Relaxed structures from a DFT study of Ge on C's site in SiC (P63mc)

They can include metastable forms and reference structures, such as a clean host or a free molecule. Learned potentials proposed many of the starting structures, and made any amorphous part.

A periodic cell (C47GeSi48), relaxed in HSE06:
96
Lattice="0 0 10.0772 9.2335 5.3309 0 0 10.6619 0" pbc="T T T"
Si 0.001 5.324 0.001
Si 3.092 5.338 0.005
Si 6.163 5.334 0.001
Si 1.54 7.981 0.004
Si 4.605 8.004 0.004
Si 3.073 10.665 0.001
Si 6.144 10.669 0.004
Si 4.631 13.334 0.005
Si 7.696 13.312 0.004
C 1.579 2.688 1.811
C 7.655 8.019 1.81
C 0 10.615 1.81
C 4.626 2.67 1.888
C 0 5.322 1.893
C 3.087 5.335 1.888
C 6.163 5.334 1.894
C 1.539 7.985 1.888
C 4.608 8.001 1.887
C 3.071 10.665 1.893
C 6.146 10.666 1.888
C 7.695 13.316 1.887
Si 9.232 7.107 2.228
Si 3.083 1.786 2.511
Si 1.55 4.441 2.511
Si 4.622 4.445 2.52
Si -0.001 7.099 2.52
Si 3.077 7.107 2.52
Si 6.149 7.117 2.511
Si 1.532 9.762 2.511
Si 4.609 9.776 2.52
Si 7.682 9.773 2.511
Si 6.155 12.438 2.52
Si 7.7 15.093 2.511
Ge 0.001 1.777 4.412
C 4.628 4.448 4.413
C 1.585 4.505 4.411
C 0 7.094 4.413
C 3.079 7.106 4.409
C 6.079 7.117 4.411
C 1.571 9.699 4.411
C 4.606 9.779 4.413
C 7.646 9.837 4.411
C 3.156 12.447 4.411
C 6.156 12.439 4.409
C 7.665 15.032 4.411
Si 0.001 5.324 5.035
Si 6.163 5.334 5.034
Si 3.111 5.364 5.036
Si 1.552 7.95 5.036
Si 4.573 8.008 5.036
Si 3.073 10.665 5.035
Si 6.123 10.695 5.036
Si 4.663 13.339 5.036
Si 7.684 13.283 5.036
Si 1.769 2.797 5.135
Si 7.468 8.129 5.135
Si 0.003 10.398 5.134
C 0.001 5.328 6.922
C 3.092 5.338 6.926
C 6.159 5.332 6.921
C 1.541 7.98 6.926
C 4.605 8.003 6.926
C 3.077 10.663 6.922
C 6.143 10.67 6.926
C 4.632 13.334 6.926
C 7.696 13.312 6.926
C 1.587 2.692 6.993
C 7.649 8.023 6.992
C 0.001 10.608 6.992
Si 0.002 3.561 7.555
Si 3.119 3.576 7.587
Si 1.547 6.209 7.56
Si 4.624 6.229 7.56
Si 7.69 6.215 7.554
Si 0.002 8.839 7.587
Si 3.068 8.884 7.56
Si 6.118 8.908 7.587
Si 1.548 11.546 7.555
Si 7.691 11.54 7.56
Si 4.613 11.56 7.56
Si 6.169 14.215 7.56
C 0.002 3.556 9.441
C 7.696 6.219 9.441
C 1.542 11.55 9.441
C 3.117 3.575 9.454
C 1.545 6.208 9.454
C 4.627 6.229 9.454
C 0.003 8.842 9.453
C 3.068 8.887 9.454
C 6.121 8.907 9.453
C 7.693 11.539 9.454
C 4.611 11.56 9.455
C 6.17 14.218 9.454
Si 1.57 2.682 10.026
Si 7.666 8.014 10.026
Si 0.001 10.627 10.026

A periodic cell (C47GeSi48, charge +1, net moment 1 μB), relaxed in HSE06:
96
Lattice="0 0 10.0772 9.2335 5.3309 0 0 10.6619 0" pbc="T T T"
Si 0.002 5.326 -0.001
Si 3.092 5.34 0.004
Si 6.16 5.333 0.001
Si 1.542 7.984 0.003
Si 4.605 8.003 0.003
Si 6.146 10.67 0.003
Si 4.632 13.335 0.004
Si 7.695 13.313 0.003
C 1.583 2.691 1.807
C 7.655 8.017 1.81
C 9.232 15.947 1.809
C 0.002 5.324 1.892
C 3.089 5.339 1.887
C 6.162 5.334 1.894
C 1.538 7.99 1.888
C 4.61 8.003 1.886
C 3.072 10.667 1.892
C 6.15 10.664 1.888
C 4.629 13.332 1.887
C 7.697 13.317 1.886
Si 0.005 1.778 2.201
Si 3.087 1.788 2.503
Si 1.553 4.446 2.504
Si 4.621 4.445 2.516
Si -0.001 7.1 2.516
Si 3.077 7.111 2.513
Si 6.147 7.115 2.503
Si 1.532 9.769 2.498
Si 4.61 9.777 2.515
Si 7.687 9.769 2.498
Si 6.158 12.436 2.513
Si 7.697 15.092 2.503
Ge 0.023 1.787 4.387
C 4.622 4.446 4.411
C 1.585 4.508 4.408
C 3.072 7.124 4.404
C 6.079 7.106 4.409
C 1.547 9.747 4.407
C 4.604 9.777 4.411
C 7.675 9.794 4.407
C 3.154 12.447 4.408
C 6.163 12.424 4.404
C 9.23 12.426 4.412
C 7.654 15.035 4.409
Si 0.01 5.324 5.042
Si 6.145 5.324 5.043
Si 3.107 5.369 5.039
Si 1.536 7.958 5.044
Si 4.565 8.013 5.043
Si 3.075 10.674 5.042
Si 6.121 10.679 5.044
Si 4.662 13.334 5.039
Si 7.681 13.273 5.043
Si 1.784 2.81 5.148
Si 7.425 8.108 5.166
Si 9.193 15.705 5.163
C 0.002 5.329 6.922
C 3.091 5.341 6.924
C 6.155 5.33 6.924
C 1.539 7.986 6.925
C 4.605 8.003 6.927
C 3.077 10.664 6.922
C 6.147 10.665 6.926
C 4.633 13.332 6.924
C 7.695 13.312 6.926
C 1.589 2.694 6.995
C 7.656 8.013 6.993
C 9.23 15.949 6.991
Si 0.008 3.565 7.56
Si 3.123 3.579 7.591
Si 1.548 6.211 7.562
Si 4.621 6.229 7.564
Si 7.68 6.208 7.568
Si 0 8.834 7.592
Si 3.068 8.887 7.563
Si 6.114 8.908 7.592
Si 1.553 11.55 7.56
Si 7.692 11.54 7.563
Si 4.614 11.56 7.562
Si 6.167 14.213 7.564
C 0.003 3.555 9.442
C 7.694 6.218 9.445
C 1.542 11.551 9.441
C 3.12 3.577 9.453
C 1.546 6.211 9.454
C 4.627 6.23 9.455
C 0.003 8.846 9.452
C 3.07 8.888 9.454
C 6.125 8.905 9.453
C 7.694 11.54 9.454
C 4.614 11.559 9.454
C 6.17 14.218 9.455
Si 1.574 2.685 10.023
Si 7.667 8.013 10.024
Si 0.001 10.629 10.023
Si 3.075 10.666 10.076

A periodic cell (C47GeSi48, charge +4, net moment 2 μB), relaxed in HSE06:
96
Lattice="0 0 10.0772 9.2335 5.3309 0 0 10.6619 0" pbc="T T T"
Si 3.088 5.345 0.003
Si 6.152 5.327 0.001
Si 1.549 7.984 0.002
Si 4.603 7.996 0.001
Si 6.151 10.675 0.001
Si 4.635 13.328 0.003
Si 7.689 13.313 0.002
C 1.579 2.688 1.838
C 7.661 8.014 1.839
C 9.232 15.953 1.84
C 0.004 5.329 1.893
C 3.088 5.337 1.886
C 6.159 5.331 1.895
C 1.539 7.992 1.886
C 4.614 8.002 1.885
C 3.079 10.664 1.892
C 6.153 10.661 1.885
C 4.627 13.331 1.886
C 7.698 13.319 1.886
Si 0.006 1.779 2.093
Si 4.619 4.442 2.51
Si 1.552 4.462 2.492
Si 0.002 7.107 2.509
Si 3.08 7.112 2.499
Si 6.137 7.106 2.491
Si 1.55 9.763 2.485
Si 4.617 9.774 2.508
Si 7.692 9.787 2.484
Si 3.101 12.439 2.49
Si 6.16 12.436 2.499
Si 7.685 15.086 2.493
Ge 0.02 1.781 4.376
C 4.62 4.444 4.409
C 1.561 4.487 4.4
C 3.073 7.124 4.394
C 6.115 7.099 4.4
C 1.549 9.776 4.397
C 4.611 9.773 4.409
C 7.703 9.779 4.397
C 3.12 12.434 4.399
C 6.162 12.422 4.394
C 9.231 12.434 4.41
C 7.664 15.064 4.401
Si 3.114 5.369 5.048
Si 4.663 13.34 5.048
Si 0.008 5.34 5.058
Si 6.137 5.318 5.06
Si 1.534 7.945 5.054
Si 4.555 8.018 5.052
Si 3.086 10.664 5.058
Si 6.105 10.686 5.054
Si 7.68 13.262 5.05
Si 1.863 2.857 5.186
Si 7.335 8.177 5.202
Si 9.206 15.598 5.2
C 0.003 5.336 6.926
C 3.086 5.339 6.923
C 6.151 5.327 6.928
C 1.54 7.994 6.924
C 4.611 7.999 6.925
C 3.085 10.66 6.926
C 6.155 10.662 6.924
C 4.628 13.328 6.922
C 7.694 13.318 6.924
C 1.565 2.679 6.983
C 7.687 8.002 6.978
C 0.002 10.646 6.981
Si 0.007 3.585 7.57
Si 3.135 3.586 7.596
Si 1.546 6.213 7.571
Si 4.619 6.226 7.572
Si 7.666 6.2 7.575
Si 3.071 8.884 7.571
Si 6.101 8.914 7.598
Si 1.568 11.538 7.569
Si 7.692 11.543 7.572
Si 4.616 11.557 7.57
Si 6.164 14.212 7.572
Si 9.232 14.151 7.599
C 0.003 3.556 9.448
C 1.543 11.55 9.448
C 3.11 3.571 9.459
C 1.544 6.214 9.453
C 4.624 6.226 9.455
C 7.693 6.217 9.451
C 0.001 8.855 9.459
C 3.073 8.887 9.454
C 6.132 8.898 9.458
C 7.695 11.542 9.454
C 4.616 11.555 9.453
C 6.166 14.216 9.455
Si 1.57 2.683 10.007
Si 7.672 8.011 10.008
Si 0.002 10.633 10.008
Si 0.003 5.337 10.076
Si 3.085 10.66 10.075

A periodic cell (C47GeSi48, charge +3, net moment 3 μB), relaxed in DD-RSH-CAM:
96
Lattice="0 0 10.0772 9.2335 5.3309 0 0 10.6619 0" pbc="T T T"
Si 3.087 5.343 0.003
Si 6.153 5.329 0
Si 1.547 7.982 0.001
Si 4.603 7.997 0.002
Si 6.148 10.674 0.001
Si 4.633 13.328 0.003
Si 7.689 13.314 0.002
C 1.574 2.685 1.841
C 7.66 8.016 1.839
C 0 10.62 1.839
C 4.624 2.669 1.887
C 0.001 5.328 1.893
C 3.086 5.334 1.887
C 6.159 5.332 1.895
C 1.539 7.988 1.885
C 4.611 8.001 1.886
C 3.076 10.663 1.893
C 6.149 10.665 1.885
C 7.696 13.319 1.887
Si 9.232 7.106 2.11
Si 4.618 4.442 2.513
Si 1.548 4.458 2.497
Si 0 7.106 2.513
Si 3.078 7.108 2.506
Si 6.136 7.108 2.498
Si 1.549 9.755 2.495
Si 4.615 9.773 2.513
Si 7.685 9.79 2.495
Si 3.096 12.437 2.496
Si 6.156 12.437 2.506
Si 7.685 15.087 2.498
C 4.624 4.446 4.411
C 1.56 4.485 4.403
C 0 7.102 4.411
C 3.078 7.11 4.399
C 6.108 7.107 4.405
Ge 9.232 7.106 4.404
C 1.572 9.729 4.402
C 4.612 9.776 4.411
C 7.672 9.822 4.403
C 3.127 12.433 4.403
C 6.158 12.437 4.399
C 7.671 15.062 4.405
Si 3.118 5.365 5.046
Si 1.549 7.939 5.047
Si 4.564 8.014 5.045
Si 6.112 10.699 5.047
Si 4.667 13.344 5.046
Si 7.684 13.272 5.045
Si 0 5.341 5.053
Si 6.149 5.326 5.053
Si 3.087 10.656 5.052
Si 1.861 2.85 5.177
Si 7.378 8.184 5.171
Si 0.006 10.292 5.172
C 0.001 5.335 6.926
C 3.086 5.336 6.925
C 6.153 5.328 6.926
C 1.541 7.987 6.925
C 4.609 8 6.925
C 3.083 10.659 6.926
C 6.149 10.667 6.925
C 4.626 13.33 6.925
C 7.694 13.318 6.925
C 1.562 2.677 6.981
C 7.675 8.01 6.979
C 0.003 10.637 6.979
Si 0.001 3.581 7.564
Si 3.131 3.584 7.594
Si 1.546 6.214 7.568
Si 4.621 6.227 7.568
Si 7.674 6.206 7.563
Si 0.002 8.826 7.592
Si 3.072 8.883 7.568
Si 6.107 8.914 7.592
Si 1.564 11.536 7.565
Si 7.691 11.544 7.568
Si 4.616 11.557 7.568
Si 6.165 14.214 7.568
C 0.002 3.556 9.447
C 7.695 6.218 9.446
C 1.542 11.549 9.447
C 3.107 3.57 9.46
C 1.544 6.212 9.454
C 4.624 6.225 9.455
C 0.001 8.853 9.457
C 3.072 8.886 9.454
C 6.129 8.9 9.458
C 7.694 11.543 9.454
C 4.613 11.557 9.454
C 6.165 14.217 9.455
Si 1.565 2.68 10.011
Si 7.669 8.011 10.01
Si 0.001 10.63 10.01
Si 0.001 5.335 10.076
Si 3.083 10.659 10.076

A periodic cell (C47GeSi48, charge +2, net moment 2 μB), relaxed in DD-RSH-CAM:
96
Lattice="0 0 10.0772 9.2335 5.3309 0 0 10.6619 0" pbc="T T T"
Si 3.09 5.342 -0.001
Si 6.159 5.332 0.001
Si 1.544 7.983 0.005
Si 4.605 8.001 0.004
Si 6.147 10.672 0.004
Si 4.633 13.331 -0.001
Si 7.693 13.314 0.006
C 1.594 2.697 1.795
C 7.661 8.021 1.813
C 0.005 10.621 1.816
C 4.628 2.672 1.885
C 0.002 5.327 1.893
C 3.09 5.337 1.885
C 6.164 5.335 1.896
C 1.542 7.99 1.89
C 4.614 8.002 1.889
C 3.076 10.665 1.893
C 6.151 10.666 1.889
C 7.699 13.322 1.89
Si 0.023 1.793 2.164
Si 3.09 1.785 2.487
Si 1.552 4.449 2.487
Si 4.623 4.445 2.512
Si 0.002 7.104 2.514
Si 3.08 7.111 2.508
Si 6.153 7.115 2.498
Si 1.538 9.766 2.498
Si 4.614 9.776 2.514
Si 7.687 9.776 2.496
Si 6.159 12.439 2.508
Si 7.7 15.098 2.5
C 4.622 4.444 4.41
C 1.559 4.48 4.399
C 3.075 7.112 4.402
C 6.108 7.107 4.407
Ge 9.221 7.096 4.361
C 1.56 9.737 4.406
C 4.609 9.774 4.412
C 7.675 9.807 4.405
C 3.121 12.434 4.398
C 6.158 12.432 4.402
C 9.231 12.43 4.412
C 7.671 15.061 4.409
Si 6.149 5.325 5.049
Si 3.112 5.363 5.041
Si 1.542 7.95 5.047
Si 4.569 8.01 5.044
Si 3.08 10.657 5.049
Si 6.116 10.688 5.046
Si 9.232 10.666 5.049
Si 4.662 13.339 5.041
Si 7.683 13.279 5.044
Si 1.838 2.837 5.172
Si 7.409 8.153 5.192
Si 9.226 15.669 5.196
C -0.001 5.332 6.924
C 3.084 5.336 6.92
C 6.153 5.328 6.925
C 1.538 7.985 6.927
C 4.606 7.999 6.925
C 3.079 10.659 6.924
C 6.147 10.665 6.926
C 4.626 13.328 6.92
C 7.693 13.314 6.926
C 1.561 2.676 6.978
C 7.655 8.015 7.003
C 9.231 15.944 7.007
Si 3.13 3.582 7.586
Si 1.544 6.212 7.566
Si 4.621 6.227 7.566
Si 7.676 6.206 7.573
Si -0.001 8.827 7.603
Si 3.069 8.881 7.566
Si 6.107 8.911 7.6
Si 9.229 8.906 7.566
Si 1.556 11.533 7.567
Si 7.688 11.543 7.567
Si 4.614 11.556 7.566
Si 6.166 14.213 7.566
C 0.004 3.556 9.442
C 3.115 3.575 9.444
C 7.694 6.218 9.448
C 1.544 11.551 9.443
C 1.545 6.211 9.455
C 4.626 6.228 9.454
C 0.002 8.844 9.46
C 3.07 8.886 9.456
C 6.123 8.905 9.458
C 7.693 11.542 9.456
C 4.613 11.558 9.454
C 6.169 14.218 9.455
Si 1.576 2.686 10.009
Si 7.666 8.014 10.017
Si 0.001 10.628 10.019
Si 0.001 5.329 10.075
Si 3.078 10.663 10.075

A periodic cell (C47GeSi48), relaxed in DD-RSH-CAM:
96
Lattice="0 0 10.0772 9.2335 5.3309 0 0 10.6619 0" pbc="T T T"
Si 4.631 2.673 0.005
Si 0.001 5.323 0.001
Si 3.092 5.338 0.005
Si 6.163 5.334 0.001
Si 1.54 7.981 0.005
Si 4.605 8.004 0.004
Si 3.073 10.665 0.001
Si 6.144 10.67 0.005
Si 7.696 13.312 0.004
C 1.58 2.688 1.81
C 7.654 8.019 1.808
C 0 10.614 1.808
C 4.626 2.67 1.888
C 0 5.322 1.894
C 3.087 5.335 1.888
C 6.163 5.334 1.894
C 1.539 7.985 1.888
C 4.608 8.001 1.888
C 3.071 10.665 1.893
C 6.146 10.667 1.888
C 7.695 13.316 1.888
Si 9.232 7.106 2.223
Si 3.083 1.786 2.511
Si 1.55 4.441 2.511
Si 4.622 4.445 2.52
Si -0.001 7.099 2.52
Si 3.077 7.106 2.521
Si 6.149 7.118 2.511
Si 1.532 9.762 2.511
Si 4.609 9.776 2.52
Si 7.681 9.772 2.511
Si 6.155 12.438 2.521
Si 7.7 15.093 2.511
Ge 0.001 1.777 4.412
C 4.628 4.448 4.414
C 1.586 4.506 4.411
C 0 7.094 4.413
C 3.079 7.106 4.409
C 6.077 7.117 4.411
C 1.572 9.697 4.411
C 4.606 9.779 4.414
C 7.645 9.839 4.411
C 3.158 12.446 4.411
C 6.156 12.44 4.409
C 7.664 15.031 4.411
Si 0.001 5.323 5.035
Si 6.163 5.334 5.034
Si 3.112 5.364 5.036
Si 1.553 7.949 5.036
Si 4.572 8.008 5.036
Si 3.073 10.665 5.035
Si 6.122 10.696 5.036
Si 4.664 13.339 5.036
Si 7.683 13.282 5.036
Si 1.773 2.799 5.137
Si 7.464 8.132 5.136
Si 0.003 10.393 5.136
C 0.001 5.328 6.922
C 3.092 5.338 6.926
C 6.159 5.332 6.921
C 1.541 7.98 6.926
C 4.605 8.003 6.926
C 3.077 10.662 6.922
C 6.143 10.67 6.926
C 4.631 13.334 6.926
C 7.696 13.312 6.926
C 1.587 2.692 6.995
C 7.649 8.023 6.994
C 0.001 10.607 6.994
Si 0.002 3.562 7.555
Si 3.12 3.577 7.588
Si 1.547 6.209 7.56
Si 4.624 6.229 7.56
Si 7.69 6.215 7.554
Si 0.003 8.838 7.588
Si 3.068 8.884 7.56
Si 6.118 8.908 7.588
Si 1.548 11.546 7.555
Si 7.691 11.54 7.56
Si 4.613 11.56 7.56
Si 6.169 14.215 7.56
C 0.002 3.555 9.441
C 7.696 6.219 9.441
C 1.542 11.55 9.441
C 3.118 3.576 9.454
C 1.546 6.208 9.455
C 4.627 6.229 9.455
C 0.003 8.841 9.453
C 3.068 8.887 9.455
C 6.12 8.908 9.453
C 7.693 11.539 9.455
C 4.611 11.56 9.455
C 6.17 14.218 9.455
Si 1.571 2.683 10.025
Si 7.665 8.014 10.025
Si 0.002 10.626 10.025

A periodic cell (C47GeSi48, charge +1, net moment 1 μB), relaxed in DD-RSH-CAM:
96
Lattice="0 0 10.0772 9.2335 5.3309 0 0 10.6619 0" pbc="T T T"
Si 3.092 5.34 0.004
Si 6.16 5.332 0.001
Si 1.542 7.984 0.003
Si 4.606 8.002 0.002
Si 6.147 10.67 0.003
Si 4.632 13.334 0.004
Si 7.695 13.314 0.003
C 1.586 2.693 1.803
C 7.653 8.018 1.806
C 9.231 15.944 1.807
C 0.002 5.324 1.892
C 3.088 5.338 1.887
C 6.161 5.333 1.894
C 1.539 7.99 1.889
C 4.61 8.002 1.886
C 3.073 10.666 1.891
C 6.15 10.663 1.888
C 4.628 13.331 1.888
C 7.696 13.317 1.887
Si 0.005 1.779 2.184
Si 3.086 1.787 2.503
Si 1.552 4.446 2.504
Si 4.621 4.444 2.517
Si -0.001 7.101 2.516
Si 3.077 7.111 2.514
Si 6.147 7.114 2.501
Si 1.532 9.769 2.498
Si 4.61 9.776 2.515
Si 7.688 9.769 2.498
Si 6.157 12.436 2.514
Si 7.696 15.092 2.503
Ge 0.026 1.787 4.382
C 4.621 4.445 4.411
C 1.586 4.511 4.407
C 3.071 7.125 4.405
C 6.078 7.105 4.407
C 1.545 9.75 4.407
C 4.604 9.777 4.411
C 7.678 9.791 4.406
C 3.155 12.446 4.407
C 6.163 12.421 4.405
C 9.229 12.427 4.412
C 7.651 15.033 4.408
Si 0.01 5.324 5.042
Si 6.145 5.323 5.043
Si 3.108 5.37 5.04
Si 1.535 7.96 5.044
Si 4.564 8.013 5.043
Si 3.074 10.674 5.042
Si 6.121 10.677 5.044
Si 4.663 13.334 5.04
Si 7.68 13.272 5.043
Si 1.794 2.818 5.154
Si 7.411 8.113 5.174
Si 9.188 15.693 5.172
C 0.002 5.33 6.922
C 3.091 5.343 6.925
C 6.155 5.329 6.924
C 1.539 7.987 6.926
C 4.605 8.003 6.927
C 3.078 10.663 6.922
C 6.148 10.665 6.926
C 4.633 13.332 6.925
C 7.694 13.312 6.927
C 1.591 2.695 6.999
C 7.658 8.013 6.997
C 9.23 15.949 6.998
Si 0.01 3.567 7.561
Si 3.126 3.581 7.59
Si 1.547 6.211 7.563
Si 4.622 6.229 7.564
Si 7.679 6.208 7.569
Si 0 8.833 7.594
Si 3.069 8.887 7.564
Si 6.113 8.909 7.593
Si 7.693 11.54 7.564
Si 1.554 11.55 7.559
Si 4.614 11.56 7.562
Si 6.167 14.213 7.564
C 0.004 3.558 9.442
C 7.693 6.218 9.445
C 1.544 11.55 9.441
C 3.12 3.578 9.453
C 1.546 6.212 9.455
C 4.627 6.229 9.455
C 0.003 8.846 9.454
C 3.07 8.887 9.455
C 6.125 8.905 9.453
C 7.694 11.541 9.455
C 4.614 11.559 9.455
C 6.17 14.217 9.456
Si 1.574 2.685 10.019
Si 7.669 8.013 10.019
Si 0.002 10.629 10.02
Si 0.002 5.327 10.076
Si 3.076 10.665 10.075

A periodic cell (C47GeSi48, charge +4, net moment 2 μB), relaxed in DD-RSH-CAM:
96
Lattice="0 0 10.0772 9.2335 5.3309 0 0 10.6619 0" pbc="T T T"
Si 3.088 5.346 0.003
Si 6.152 5.327 0
Si 1.549 7.984 0.002
Si 4.603 7.996 0.001
Si 6.151 10.675 0.001
Si 4.635 13.328 0.003
Si 7.689 13.313 0.002
C 1.58 2.689 1.837
C 7.66 8.014 1.838
C 9.232 15.951 1.839
C 0.004 5.329 1.893
C 3.088 5.337 1.886
C 6.159 5.331 1.895
C 1.539 7.992 1.886
C 4.613 8.002 1.885
C 3.079 10.664 1.892
C 6.152 10.661 1.885
C 4.628 13.331 1.886
C 7.698 13.319 1.886
Si 0.006 1.779 2.088
Si 4.619 4.442 2.51
Si 1.552 4.462 2.491
Si 0.002 7.107 2.51
Si 3.08 7.112 2.499
Si 6.137 7.106 2.49
Si 1.55 9.763 2.484
Si 4.617 9.774 2.508
Si 7.692 9.787 2.484
Si 3.101 12.439 2.49
Si 6.16 12.436 2.499
Si 7.685 15.086 2.492
Ge 0.021 1.781 4.375
C 4.62 4.444 4.409
C 1.561 4.488 4.4
C 3.074 7.125 4.394
C 6.114 7.098 4.4
C 1.55 9.777 4.396
C 4.611 9.773 4.409
C 7.704 9.78 4.396
C 3.122 12.433 4.399
C 6.163 12.422 4.393
C 9.231 12.434 4.41
C 7.662 15.063 4.401
Si 3.114 5.369 5.048
Si 4.664 13.34 5.048
Si 7.68 13.262 5.05
Si 0.008 5.34 5.058
Si 6.137 5.318 5.06
Si 1.535 7.944 5.054
Si 4.554 8.019 5.051
Si 3.086 10.665 5.058
Si 6.105 10.687 5.054
Si 1.866 2.86 5.188
Si 7.331 8.179 5.204
Si 9.205 15.594 5.202
C 0.003 5.337 6.926
C 3.086 5.339 6.922
C 6.151 5.326 6.928
C 1.54 7.994 6.924
C 4.611 7.999 6.925
C 3.085 10.66 6.926
C 6.155 10.662 6.924
C 4.628 13.328 6.922
C 7.694 13.318 6.924
C 1.565 2.679 6.985
C 7.687 8.001 6.98
C 0.002 10.646 6.983
Si 0.007 3.585 7.57
Si 3.135 3.586 7.597
Si 1.546 6.213 7.571
Si 4.619 6.226 7.572
Si 7.665 6.199 7.575
Si 3.071 8.884 7.571
Si 6.1 8.915 7.599
Si 1.569 11.538 7.569
Si 7.692 11.543 7.572
Si 4.616 11.558 7.57
Si 6.164 14.212 7.572
Si 9.232 14.15 7.6
C 0.003 3.556 9.449
C 1.543 11.55 9.449
C 3.111 3.572 9.46
C 1.544 6.214 9.454
C 4.624 6.226 9.455
C 7.693 6.217 9.451
C 0.001 8.853 9.459
C 3.072 8.887 9.454
C 6.131 8.899 9.458
C 7.695 11.542 9.454
C 4.616 11.555 9.453
C 6.166 14.216 9.455
Si 1.571 2.683 10.006
Si 7.671 8.011 10.007
Si 0.002 10.632 10.007
Si 0.003 5.337 10.076
Si 3.085 10.66 10.075
